Relaxed structures from a DFT study of interstitial F at the metastable form of the coincidence interface of Al-terminated θ-CuAl2(001) with N-terminated WC-type TaN(0001)

They can include metastable forms and reference structures, such as a clean host or a free molecule. Learned potentials proposed many of the starting structures, and made any amorphous part.

A slab (Al70Cu35N60Ta45), relaxed in r2SCAN with the first 48 atoms held:
210
Lattice="6.0007 6.0007 0 -12.0015 6.0007 0 0 0 35.68" pbc="T T F"
Ta 0.406 1.334 13.439
Ta 2.379 3.336 13.401
Ta -6.038 5.78 13.444
Ta -8.828 6.54 13.379
Ta -4.007 7.711 13.428
Ta -4.772 10.523 13.443
Ta -2.414 2.139 13.466
Ta -5.202 2.934 13.484
Ta -0.398 4.147 13.478
Ta -3.206 4.921 13.535
Ta 4.409 5.306 13.467
Ta 1.585 6.112 13.48
Ta -1.187 6.921 13.515
Ta -6.847 8.548 13.485
Ta -2.041 9.744 13.464
N 0.813 2.938 14.83
N -1.954 3.702 14.824
N -4.922 4.561 14.791
N -7.68 5.395 14.809
N 0.007 5.747 14.82
N -10.389 6.131 14.807
N -2.795 6.582 14.825
N -5.625 7.399 14.766
N 2.019 7.687 14.844
N -8.499 8.133 14.788
N -3.623 9.255 14.849
N -1.195 0.928 14.883
N 2.797 4.888 14.87
N -6.329 10.164 14.871
N -0.79 8.56 15.039
Al -6.528 4.344 15.823
Al -5.279 8.895 15.844
Al -0.747 2.615 15.869
Al 3.145 6.457 15.865
Al -8.827 6.557 15.943
Al -2.45 8.074 15.897
Al -5.905 11.74 15.856
Al 2.391 3.307 15.981
Cu -4.434 6.116 15.994
Al 0.831 8.003 16.276
Cu -2.296 4.646 16.617
Al 0.194 5.395 16.667
Al -6.345 6.666 17.546
Al -4.558 4.31 17.619
Cu -1.106 0.701 17.705
Cu -2.805 2.608 17.842
Cu -3.472 9.281 17.811
Cu -8.476 8.254 17.87
Ta 2.334 3.391 5.588
N 0.694 2.988 6.326
N 2.735 5.028 6.334
N -8.477 8.203 6.372
N -7.728 5.43 6.543
N 0.001 5.723 6.546
N -10.469 6.285 6.487
N -5.709 7.451 6.546
N -3.711 9.435 6.523
N -6.564 10.191 6.494
N -1.235 0.956 6.56
N -2.03 3.791 6.572
N -4.889 4.612 6.568
N -2.866 6.607 6.56
N 1.932 7.751 6.571
N -0.884 8.588 6.558
Ta -4.897 10.62 7.493
Ta 0.356 1.427 7.616
Ta -2.426 2.146 7.626
Ta -5.217 2.933 7.616
Ta -0.404 4.111 7.646
Ta -3.21 4.939 7.621
Ta 4.296 5.367 7.625
Ta -6.042 5.764 7.602
Ta 1.612 6.127 7.649
Ta -8.836 6.611 7.598
Ta -1.183 6.905 7.618
Ta -4.032 7.758 7.584
Ta -6.886 8.558 7.609
Ta -2.034 9.754 7.584
N -7.594 5.309 9.148
N -10.413 6.132 9.106
N -8.345 8.072 9.147
N -3.586 9.31 9.143
N -6.413 10.133 9.115
N -1.218 0.937 9.164
N 0.689 2.935 9.157
N -2.023 3.745 9.184
N -4.8 4.524 9.174
N 2.791 5.035 9.164
N -0.015 5.741 9.162
N -2.796 6.521 9.173
N -5.591 7.321 9.151
N 1.979 7.745 9.183
N -0.799 8.521 9.17
Ta 2.388 3.336 10.427
Ta 0.383 1.336 10.547
Ta -8.803 6.524 10.528
Ta -4.805 10.524 10.53
Ta -2.416 2.139 10.591
Ta -5.21 2.932 10.591
Ta -0.414 4.131 10.579
Ta -3.209 4.931 10.599
Ta 4.388 5.337 10.56
Ta -6.001 5.725 10.566
Ta 1.595 6.138 10.581
Ta -1.207 6.932 10.594
Ta -4.001 7.723 10.558
Ta -6.805 8.526 10.55
Ta -2.001 9.721 10.561
N -1.212 0.931 12
N 0.794 2.933 11.964
N -2.017 3.74 12.034
N -4.814 4.538 12.034
N 2.796 4.93 11.979
N -7.615 5.331 11.986
N -0.012 5.742 12.031
N -10.422 6.13 11.969
N -2.799 6.521 12.031
N -5.625 7.348 11.987
N 1.984 7.74 12.028
N -8.419 8.145 11.951
N -0.812 8.538 12.029
N -3.608 9.331 11.985
N -6.406 10.134 11.998
Cu 1.276 1.339 17.735
Cu 2.106 6.453 18.078
Cu -0.453 3.458 18.158
Cu -6.969 3.881 18.226
Cu -6.094 9.127 18.196
Cu -3.837 6.739 18.253
Al -8.808 5.569 18.484
Al 3.848 4.681 18.873
Al -2.399 4.799 19.235
Al -1.741 7.691 19.267
Al -5.519 11.462 19.276
Al 1.666 3.087 19.541
Al 0.228 5.726 19.532
Al -4.471 2.594 19.733
Al -1.544 1.534 19.801
Al -5.597 5.459 19.823
Al -7.306 7.473 19.9
Al -4.384 8.648 19.939
Cu -9.63 6.733 20.463
Cu -0.605 3.635 20.617
Cu 2.387 6.403 20.572
Cu -6.6 3.4 20.718
Cu -6.534 9.615 20.678
Cu -3.542 6.454 20.754
Al 0.374 1.52 21.792
Al -7.626 5.463 21.825
Al 4.466 5.576 21.825
Al -2.705 2.575 21.945
Al 1.378 4.547 21.943
Al -1.54 5.601 21.95
Al -8.692 8.698 21.904
Al -4.509 10.526 21.89
Al -5.616 7.409 22.027
Al 0.368 7.444 21.979
Al -2.612 8.522 22.011
Al -4.562 4.419 22.063
Cu -0.624 3.529 23.011
Cu -9.59 6.53 22.971
Cu 2.408 6.517 23.075
Cu -6.627 3.474 23.179
Cu -3.567 6.491 23.206
Cu -6.585 9.548 23.158
Al -7.539 7.384 24.002
Al 1.423 2.499 24.126
Al 3.306 4.473 24.097
Al -5.641 11.695 24.073
Al -1.611 1.541 24.18
Al -2.675 4.378 24.226
Al -8.726 4.519 24.284
Al 0.439 5.511 24.338
Al -4.589 8.565 24.31
Al -4.605 2.421 24.395
Al -5.636 5.487 24.377
Al -1.626 7.466 24.46
Cu -0.537 3.502 25.431
Cu -6.607 3.439 25.624
Cu -3.78 6.62 25.716
Al -6.679 9.814 25.835
Al 2.59 6.36 26.003
Cu 1.868 4.008 26.1
Cu 5.113 6.29 26.195
Cu -6.278 7.335 26.172
Cu -2.67 2.726 26.275
Cu 0.192 7.119 26.328
Al -8.694 7.937 26.326
Cu 0.928 1.827 26.529
Al -1.725 5.393 26.517
Al -7.692 5.329 26.64
Al -10.404 5.412 26.55
Al -4.454 4.409 26.653
Cu -2.063 7.896 27.129
Al -4.442 8.641 27.161
Al -0.16 3.647 27.928
Al -6.261 3.276 28.203
Al 4.067 5.202 28.189
Cu 1.59 5.394 28.228
Al 1.943 7.773 28.32
Al -3.399 6.329 28.524
Al -6.996 8.56 28.452
Al 0.081 0.966 28.627
Al 2.336 3.08 28.584
Al -6.037 6.096 28.607
Al -2.602 3.827 28.765
Al -0.595 6.411 28.78
Al -9.026 6.515 28.787
Al -2.673 9.836 28.867
Al -5.183 10.49 29.076

A slab (Al70Cu35FN60Ta45), relaxed in r2SCAN with the first 48 atoms held:
211
Lattice="6.0007 6.0007 0 -12.0015 6.0007 0 0 0 35.68" pbc="T T F"
Ta 0.406 1.334 13.439
Ta 2.379 3.336 13.401
Ta -6.038 5.78 13.444
Ta -8.828 6.54 13.379
Ta -4.007 7.711 13.428
Ta -4.772 10.523 13.443
Ta -2.414 2.139 13.466
Ta -5.202 2.934 13.484
Ta -0.398 4.147 13.478
Ta -3.206 4.921 13.535
Ta 4.409 5.306 13.467
Ta 1.585 6.112 13.48
Ta -1.187 6.921 13.515
Ta -6.847 8.548 13.485
Ta -2.041 9.744 13.464
N 0.813 2.938 14.83
N -1.954 3.702 14.824
N -4.922 4.561 14.791
N -7.68 5.395 14.809
N 0.007 5.747 14.82
N -10.389 6.131 14.807
N -2.795 6.582 14.825
N -5.625 7.399 14.766
N 2.019 7.687 14.844
N -8.499 8.133 14.788
N -3.623 9.255 14.849
N -1.195 0.928 14.883
N 2.797 4.888 14.87
N -6.329 10.164 14.871
N -0.79 8.56 15.039
Al -6.528 4.344 15.823
Al -5.279 8.895 15.844
Al -0.747 2.615 15.869
Al 3.145 6.457 15.865
Al -8.827 6.557 15.943
Al -2.45 8.074 15.897
Al -5.905 11.74 15.856
Al 2.391 3.307 15.981
Cu -4.434 6.116 15.994
Al 0.831 8.003 16.276
Cu -2.296 4.646 16.617
Al 0.194 5.395 16.667
Al -6.345 6.666 17.546
Al -4.558 4.31 17.619
Cu -1.106 0.701 17.705
Cu -2.805 2.608 17.842
Cu -3.472 9.281 17.811
Cu -8.476 8.254 17.87
N -1.285 1.008 6.515
N 0.716 3.008 6.51
N -2.081 3.806 6.535
N -4.876 4.602 6.535
N 2.718 5.011 6.513
N -7.678 5.402 6.508
N -0.08 5.806 6.534
N -10.485 6.207 6.499
N -2.877 6.602 6.536
N -5.68 7.405 6.512
N 1.92 7.806 6.534
N -8.483 8.209 6.498
N -0.877 8.601 6.533
N -3.679 9.405 6.512
N -6.485 10.209 6.506
Ta 0.368 1.355 7.565
Ta -2.43 2.154 7.592
Ta -5.227 2.952 7.6
Ta 2.369 3.357 7.561
Ta -0.429 4.154 7.59
Ta -3.226 4.952 7.605
Ta 4.369 5.357 7.573
Ta -6.029 5.753 7.578
Ta 1.571 6.155 7.591
Ta -8.831 6.555 7.553
Ta -1.226 6.951 7.603
Ta -4.029 7.754 7.578
Ta -6.83 8.556 7.566
Ta -2.028 9.753 7.578
Ta -4.832 10.555 7.564
N -1.212 0.933 9.141
N 0.786 2.936 9.135
N 2.791 4.938 9.14
N -7.603 5.324 9.136
N -10.412 6.129 9.124
N -5.606 7.33 9.14
N -8.407 8.135 9.125
N -3.603 9.326 9.14
N -6.409 10.132 9.134
N -2.01 3.733 9.162
N -4.803 4.528 9.163
N -0.008 5.734 9.162
N -2.801 6.525 9.165
N 1.991 7.733 9.161
N -0.803 8.526 9.162
Ta 0.388 1.331 10.542
Ta 2.391 3.334 10.535
Ta -8.81 6.53 10.524
Ta -6.809 8.534 10.547
Ta -4.809 10.529 10.542
Ta -2.409 2.132 10.571
Ta -5.208 2.931 10.581
Ta -0.411 4.133 10.568
Ta -3.208 4.929 10.588
Ta 4.394 5.333 10.555
Ta -6.007 5.731 10.555
Ta 1.593 6.134 10.57
Ta -1.205 6.93 10.585
Ta -4.005 7.725 10.554
Ta -2.004 9.727 10.557
N -1.21 0.93 11.994
N 0.785 2.931 11.978
N -2.016 3.737 12.025
N -4.814 4.538 12.026
N 2.799 4.939 11.992
N -7.615 5.332 11.98
N -0.01 5.74 12.019
N -10.423 6.135 11.968
N -2.799 6.518 12.026
N -5.626 7.348 11.982
N 1.987 7.739 12.019
N -8.415 8.142 11.964
N -0.809 8.538 12.023
N -3.607 9.33 11.986
N -6.409 10.135 11.997
Cu 1.285 1.329 17.726
Cu 2.14 6.444 18.115
Cu -0.424 3.433 18.162
Cu -6.974 3.901 18.201
Cu -3.821 6.724 18.238
Cu -6.107 9.145 18.199
Al -8.823 5.565 18.482
Al 3.838 4.663 18.909
Al -2.371 4.794 19.22
Al -1.718 7.685 19.193
Al -5.54 11.477 19.315
Al 0.262 5.688 19.547
Al 1.682 3.019 19.616
Al -1.603 1.491 19.819
Al -4.387 2.542 19.763
Al -5.593 5.465 19.803
Al -7.323 7.482 19.896
Al -4.413 8.618 19.916
Cu -9.623 6.678 20.483
Cu -0.605 3.602 20.615
Cu -6.54 3.35 20.656
Cu 2.386 6.339 20.69
Cu -3.527 6.45 20.729
Cu -6.538 9.602 20.703
Al -7.644 5.433 21.708
Al 0.355 1.457 21.761
Al 4.423 5.507 21.936
Al -1.533 5.566 21.925
Al -2.583 8.538 21.924
Al -4.517 10.497 21.903
Al -2.698 2.482 22.018
Al -4.484 4.387 21.984
Al 1.396 4.48 22.017
Al -5.648 7.387 22.034
Al 0.406 7.41 22.021
Al -8.693 8.625 21.981
Cu -0.65 3.523 23.017
Cu -9.591 6.49 23.041
Cu -6.568 3.506 23.097
Cu -3.561 6.507 23.147
Cu -6.62 9.492 23.186
Cu 2.406 6.408 23.28
Al 1.296 2.439 24.065
Al -8.564 4.52 24.119
Al -7.513 7.335 24.134
Al -5.693 11.613 24.079
Al -1.566 1.551 24.226
Al -4.563 8.596 24.25
Al -4.606 2.547 24.348
Al -2.616 4.495 24.279
Al -5.54 5.488 24.257
Al -1.574 7.527 24.267
Al 0.299 5.521 24.351
Al 3.351 4.253 24.455
Cu -0.553 3.502 25.507
Cu -6.627 3.578 25.612
Cu -3.606 6.605 25.624
Al 2.505 6.441 25.822
Al -9.591 6.431 25.878
Cu 0.004 1.06 26.122
Cu -2.834 2.809 26.136
Cu 1.742 2.964 26.342
Al -3.139 9.411 26.44
Al -6.857 5.969 26.545
Al -7.838 8.491 26.536
Cu -5.395 8.193 26.629
Al -6.205 10.629 26.579
Cu -1.465 7.488 26.745
Al -4.568 4.526 26.884
Al -1.928 5.034 27.007
Cu 0.572 5.274 26.971
Cu 0.959 8.012 27.029
Cu 3.245 4.644 27.244
Al -0.275 2.957 27.934
Al -3.654 7.09 28.097
Al -0.893 9.421 28.223
Al -8.748 5.575 28.423
Al -11.343 6.454 28.505
Al 2.144 6.345 28.632
Al -2.931 2.816 28.664
Al -9.42 8.454 28.711
Al -4.658 9.611 28.664
Al -0.612 6.526 28.904
Al -6.698 7.647 28.915
Al -7.26 10.343 29.093
Al -5.484 5.364 29.371
Al -2.818 5.198 29.732
F 5.461 5.894 29.828

A slab (Al70Cu35N60Ta45), relaxed in r2SCAN with the first 48 atoms held:
210
Lattice="6.0007 6.0007 0 -12.0015 6.0007 0 0 0 35.68" pbc="T T F"
Ta 0.406 1.334 13.439
Ta 2.379 3.336 13.401
Ta -6.038 5.78 13.444
Ta -8.828 6.54 13.379
Ta -4.007 7.711 13.428
Ta -4.772 10.523 13.443
Ta -2.414 2.139 13.466
Ta -5.202 2.934 13.484
Ta -0.398 4.147 13.478
Ta -3.206 4.921 13.535
Ta 4.409 5.306 13.467
Ta 1.585 6.112 13.48
Ta -1.187 6.921 13.515
Ta -6.847 8.548 13.485
Ta -2.041 9.744 13.464
N 0.813 2.938 14.83
N -1.954 3.702 14.824
N -4.922 4.561 14.791
N -7.68 5.395 14.809
N 0.007 5.747 14.82
N -10.389 6.131 14.807
N -2.795 6.582 14.825
N -5.625 7.399 14.766
N 2.019 7.687 14.844
N -8.499 8.133 14.788
N -3.623 9.255 14.849
N -1.195 0.928 14.883
N 2.797 4.888 14.87
N -6.329 10.164 14.871
N -0.79 8.56 15.039
Al -6.528 4.344 15.823
Al -5.279 8.895 15.844
Al -0.747 2.615 15.869
Al 3.145 6.457 15.865
Al -8.827 6.557 15.943
Al -2.45 8.074 15.897
Al -5.905 11.74 15.856
Al 2.391 3.307 15.981
Cu -4.434 6.116 15.994
Al 0.831 8.003 16.276
Cu -2.296 4.646 16.617
Al 0.194 5.395 16.667
Al -6.345 6.666 17.546
Al -4.558 4.31 17.619
Cu -1.106 0.701 17.705
Cu -2.805 2.608 17.842
Cu -3.472 9.281 17.811
Cu -8.476 8.254 17.87
N -1.286 1.008 6.515
N 0.716 3.008 6.51
N -2.082 3.805 6.535
N -4.877 4.602 6.535
N 2.717 5.01 6.513
N -7.679 5.402 6.508
N -0.081 5.806 6.534
N -10.485 6.207 6.499
N -2.878 6.602 6.536
N -5.681 7.404 6.512
N 1.919 7.806 6.533
N -8.483 8.209 6.498
N -0.877 8.601 6.533
N -3.679 9.405 6.512
N -6.486 10.209 6.506
Ta 0.368 1.355 7.564
Ta -2.43 2.154 7.592
Ta -5.227 2.952 7.6
Ta 2.369 3.357 7.561
Ta -0.429 4.154 7.589
Ta -3.226 4.952 7.605
Ta 4.369 5.357 7.573
Ta -6.029 5.753 7.578
Ta 1.571 6.155 7.591
Ta -8.832 6.556 7.553
Ta -1.227 6.951 7.603
Ta -4.029 7.754 7.578
Ta -6.831 8.556 7.566
Ta -2.028 9.753 7.578
Ta -4.832 10.555 7.564
N -1.212 0.933 9.141
N 0.786 2.936 9.135
N 2.791 4.938 9.14
N -7.603 5.325 9.136
N -10.412 6.129 9.124
N -5.606 7.33 9.14
N -8.407 8.135 9.124
N -3.603 9.326 9.14
N -6.409 10.132 9.134
N -2.01 3.733 9.162
N -4.803 4.528 9.163
N -0.008 5.734 9.161
N -2.801 6.525 9.165
N 1.991 7.733 9.161
N -0.803 8.527 9.162
Ta 0.388 1.331 10.541
Ta 2.391 3.334 10.535
Ta -8.81 6.53 10.524
Ta -6.809 8.534 10.547
Ta -4.809 10.529 10.542
Ta -2.409 2.132 10.571
Ta -5.207 2.931 10.581
Ta -0.411 4.133 10.568
Ta -3.208 4.929 10.588
Ta 4.394 5.333 10.554
Ta -6.007 5.731 10.555
Ta 1.593 6.134 10.569
Ta -1.205 6.93 10.585
Ta -4.005 7.725 10.554
Ta -2.004 9.727 10.557
N -1.21 0.93 11.994
N 0.785 2.931 11.978
N -2.016 3.737 12.025
N -4.814 4.538 12.026
N 2.799 4.939 11.992
N -7.615 5.333 11.98
N -0.01 5.74 12.019
N -10.423 6.135 11.968
N -2.799 6.518 12.026
N -5.626 7.348 11.982
N 1.987 7.739 12.019
N -8.415 8.142 11.964
N -0.809 8.538 12.023
N -3.607 9.33 11.986
N -6.409 10.135 11.997
Cu 1.287 1.329 17.73
Cu 2.138 6.444 18.115
Cu -0.43 3.437 18.16
Cu -6.972 3.896 18.205
Cu -3.822 6.728 18.242
Cu -6.107 9.147 18.197
Al -8.819 5.564 18.476
Al 3.838 4.667 18.907
Al -2.382 4.793 19.229
Al -1.723 7.69 19.209
Al -5.54 11.477 19.31
Al 0.252 5.695 19.545
Al 1.676 3.038 19.608
Al -1.61 1.495 19.817
Al -4.402 2.546 19.758
Al -5.593 5.471 19.804
Al -7.319 7.486 19.896
Al -4.417 8.62 19.917
Cu -9.629 6.696 20.46
Cu -0.612 3.609 20.614
Cu -6.545 3.365 20.663
Cu 2.374 6.35 20.692
Cu -3.535 6.458 20.74
Cu -6.54 9.607 20.702
Al -7.649 5.447 21.709
Al 0.347 1.468 21.751
Al 4.41 5.51 21.929
Al -1.542 5.578 21.927
Al -2.579 8.541 21.931
Al -4.518 10.49 21.898
Al -2.71 2.502 22.01
Al -4.49 4.407 21.994
Al 1.385 4.49 22.025
Al 0.392 7.425 22.021
Al -8.704 8.635 21.971
Al -5.654 7.401 22.051
Cu -0.659 3.535 23.018
Cu -9.605 6.49 23.009
Cu -6.572 3.523 23.105
Cu -3.568 6.528 23.163
Cu -6.632 9.493 23.186
Cu 2.386 6.424 23.274
Al -5.703 11.63 24.039
Al 1.292 2.433 24.065
Al -8.591 4.518 24.117
Al -7.548 7.314 24.112
Al -1.584 1.569 24.214
Al -2.62 4.514 24.291
Al -5.538 5.501 24.274
Al -1.598 7.567 24.294
Al -4.589 8.619 24.298
Al -4.612 2.572 24.356
Al 3.336 4.265 24.436
Al 0.264 5.552 24.355
Cu -0.555 3.518 25.507
Cu -6.618 3.603 25.619
Cu -3.612 6.631 25.647
Al 2.474 6.471 25.8
Al -9.606 6.403 25.923
Cu -0.007 1.06 26.065
Cu -2.829 2.821 26.153
Cu 1.707 2.905 26.37
Al -7.836 8.484 26.496
Al -3.127 9.473 26.485
Al -6.236 10.636 26.515
Al -6.824 6.014 26.584
Cu -5.37 8.266 26.712
Cu -1.45 7.532 26.771
Al -4.551 4.549 26.895
Al -1.907 5.067 27.007
Cu 0.609 5.248 27.006
Cu 3.233 4.625 27.098
Cu 0.984 8.025 27.114
Al -0.333 2.91 27.935
Al -3.605 7.155 28.119
Al -6.866 3.469 28.233
Al -8.737 5.584 28.466
Al -11.387 6.428 28.468
Al 2.263 6.304 28.64
Al -2.96 2.848 28.688
Al -9.42 8.424 28.678
Al -4.738 9.728 28.751
Al -0.56 6.518 28.905
Al -6.737 7.752 28.935
Al -7.357 10.508 29.09
Al -5.495 5.468 29.353
Al -2.804 5.234 29.729

A slab (Al70Cu35FN60Ta45), relaxed in r2SCAN with the first 48 atoms held:
211
Lattice="6.0007 6.0007 0 -12.0015 6.0007 0 0 0 35.68" pbc="T T F"
Ta 0.406 1.334 13.439
Ta 2.379 3.336 13.401
Ta -6.038 5.78 13.444
Ta -8.828 6.54 13.379
Ta -4.007 7.711 13.428
Ta -4.772 10.523 13.443
Ta -2.414 2.139 13.466
Ta -5.202 2.934 13.484
Ta -0.398 4.147 13.478
Ta -3.206 4.921 13.535
Ta 4.409 5.306 13.467
Ta 1.585 6.112 13.48
Ta -1.187 6.921 13.515
Ta -6.847 8.548 13.485
Ta -2.041 9.744 13.464
N 0.813 2.938 14.83
N -1.954 3.702 14.824
N -4.922 4.561 14.791
N -7.68 5.395 14.809
N 0.007 5.747 14.82
N -10.389 6.131 14.807
N -2.795 6.582 14.825
N -5.625 7.399 14.766
N 2.019 7.687 14.844
N -8.499 8.133 14.788
N -3.623 9.255 14.849
N -1.195 0.928 14.883
N 2.797 4.888 14.87
N -6.329 10.164 14.871
N -0.79 8.56 15.039
Al -6.528 4.344 15.823
Al -5.279 8.895 15.844
Al -0.747 2.615 15.869
Al 3.145 6.457 15.865
Al -8.827 6.557 15.943
Al -2.45 8.074 15.897
Al -5.905 11.74 15.856
Al 2.391 3.307 15.981
Cu -4.434 6.116 15.994
Al 0.831 8.003 16.276
Cu -2.296 4.646 16.617
Al 0.194 5.395 16.667
Al -6.345 6.666 17.546
Al -4.558 4.31 17.619
Cu -1.106 0.701 17.705
Cu -2.805 2.608 17.842
Cu -3.472 9.281 17.811
Cu -8.476 8.254 17.87
N -1.285 1.008 6.515
N 0.716 3.008 6.51
N -2.081 3.806 6.535
N -4.876 4.602 6.535
N 2.718 5.01 6.513
N -7.678 5.402 6.508
N -0.08 5.806 6.534
N -10.485 6.207 6.499
N -2.877 6.602 6.536
N -5.68 7.405 6.513
N 1.92 7.806 6.534
N -8.483 8.209 6.498
N -0.877 8.601 6.533
N -3.679 9.405 6.512
N -6.485 10.209 6.506
Ta 0.368 1.355 7.565
Ta -2.43 2.154 7.592
Ta -5.227 2.951 7.6
Ta 2.369 3.357 7.561
Ta -0.429 4.154 7.59
Ta -3.226 4.951 7.605
Ta 4.369 5.357 7.573
Ta -6.029 5.753 7.578
Ta 1.571 6.155 7.591
Ta -8.831 6.555 7.553
Ta -1.227 6.951 7.603
Ta -4.029 7.754 7.579
Ta -6.83 8.556 7.566
Ta -2.028 9.753 7.578
Ta -4.832 10.555 7.564
N -1.212 0.933 9.141
N 0.786 2.935 9.135
N 2.791 4.938 9.14
N -7.603 5.324 9.136
N -10.412 6.129 9.124
N -5.606 7.33 9.14
N -8.407 8.135 9.125
N -3.603 9.326 9.14
N -6.409 10.132 9.134
N -2.01 3.733 9.162
N -4.803 4.528 9.163
N -0.008 5.734 9.162
N -2.801 6.525 9.165
N 1.991 7.733 9.161
N -0.803 8.526 9.162
Ta 0.388 1.331 10.542
Ta 2.391 3.334 10.535
Ta -8.81 6.53 10.525
Ta -6.809 8.534 10.547
Ta -4.809 10.529 10.542
Ta -2.409 2.132 10.571
Ta -5.208 2.931 10.581
Ta -0.411 4.133 10.568
Ta -3.208 4.929 10.588
Ta 4.394 5.333 10.555
Ta -6.007 5.731 10.555
Ta 1.593 6.134 10.57
Ta -1.205 6.93 10.585
Ta -4.005 7.725 10.554
Ta -2.004 9.727 10.557
N -1.21 0.93 11.993
N 0.785 2.931 11.978
N -2.016 3.737 12.025
N -4.814 4.538 12.026
N 2.799 4.939 11.992
N -7.615 5.332 11.98
N -0.01 5.74 12.019
N -10.423 6.134 11.968
N -2.799 6.519 12.026
N -5.626 7.349 11.982
N 1.987 7.739 12.019
N -8.414 8.142 11.964
N -0.809 8.538 12.023
N -3.607 9.33 11.986
N -6.409 10.135 11.997
Cu 1.275 1.322 17.713
Cu 2.131 6.448 18.107
Cu -0.433 3.437 18.167
Cu -6.979 3.914 18.231
Cu -3.806 6.722 18.24
Cu -6.094 9.142 18.194
Al -8.841 5.574 18.497
Al 3.835 4.655 18.88
Al -2.367 4.783 19.232
Al -1.71 7.692 19.225
Al -5.557 11.506 19.35
Al 0.26 5.697 19.547
Al 1.682 3.012 19.578
Al -1.579 1.543 19.804
Al -4.399 2.59 19.769
Al -5.583 5.457 19.818
Al -7.322 7.476 19.887
Al -4.391 8.602 19.918
Cu -9.612 6.683 20.53
Cu -0.575 3.614 20.642
Cu 2.384 6.393 20.646
Cu -6.542 3.372 20.713
Cu -3.518 6.432 20.741
Cu -6.52 9.593 20.687
Al 0.382 1.541 21.776
Al -7.628 5.462 21.752
Al 4.413 5.524 21.778
Al -4.449 10.493 21.848
Al -1.515 5.558 21.933
Al -2.557 8.49 21.949
Al -2.666 2.555 22.01
Al -4.522 4.4 22.049
Al 1.44 4.489 21.976
Al -5.645 7.375 22.001
Al 0.393 7.409 22.007
Al -8.664 8.626 21.969
Cu -0.603 3.512 23.088
Cu -9.622 6.517 23.1
Cu -6.598 3.467 23.173
Cu -3.533 6.489 23.162
Cu 2.448 6.492 23.2
Cu -6.564 9.521 23.168
Al -5.852 11.768 23.807
Al -8.605 4.458 24.112
Al 0.413 5.429 24.234
Al -7.578 7.427 24.162
Al -4.502 8.529 24.163
Al -1.633 1.685 24.336
Al 1.343 2.533 24.319
Al -4.62 2.565 24.32
Al 3.351 4.394 24.271
Al -2.584 4.508 24.296
Al -5.667 5.549 24.325
Al -1.493 7.383 24.489
Cu -3.663 6.566 25.579
Cu -6.808 3.533 25.658
Al -9.919 6.183 25.663
Al -6.228 9.923 25.731
Cu -0.609 3.526 25.792
Al 2.464 6.511 25.83
Cu -0.357 0.402 26.102
Cu -3.014 2.977 26.16
Cu -5.969 7.487 26.177
Cu 1.746 4.164 26.347
Al -8.458 8.442 26.465
Al -3.414 9.458 26.489
Cu -0.029 5.91 26.555
Al -7.547 5.633 26.664
Al -4.916 4.731 26.829
Cu 0.815 8.129 26.905
Cu -1.821 7.647 27.064
Al -2.293 5.129 27.189
Cu 3.995 4.998 27.306
Al 0.99 1.96 27.397
Al -1.682 1.62 27.808
Al -4.162 7.268 27.942
Al -5.059 11.135 28.041
Al -6.547 8.837 28.379
Al -6.668 3.373 28.476
Al -0.05 4.107 28.463
Al 1.865 6.176 28.488
Al -3.722 2.983 28.743
Al -8.872 6.804 28.709
Al 2.677 3.497 28.86
Al -6.26 5.985 29.126
Al -0.832 6.627 29.123
Al -3.607 5.378 29.679
F -2.119 6.157 30.445
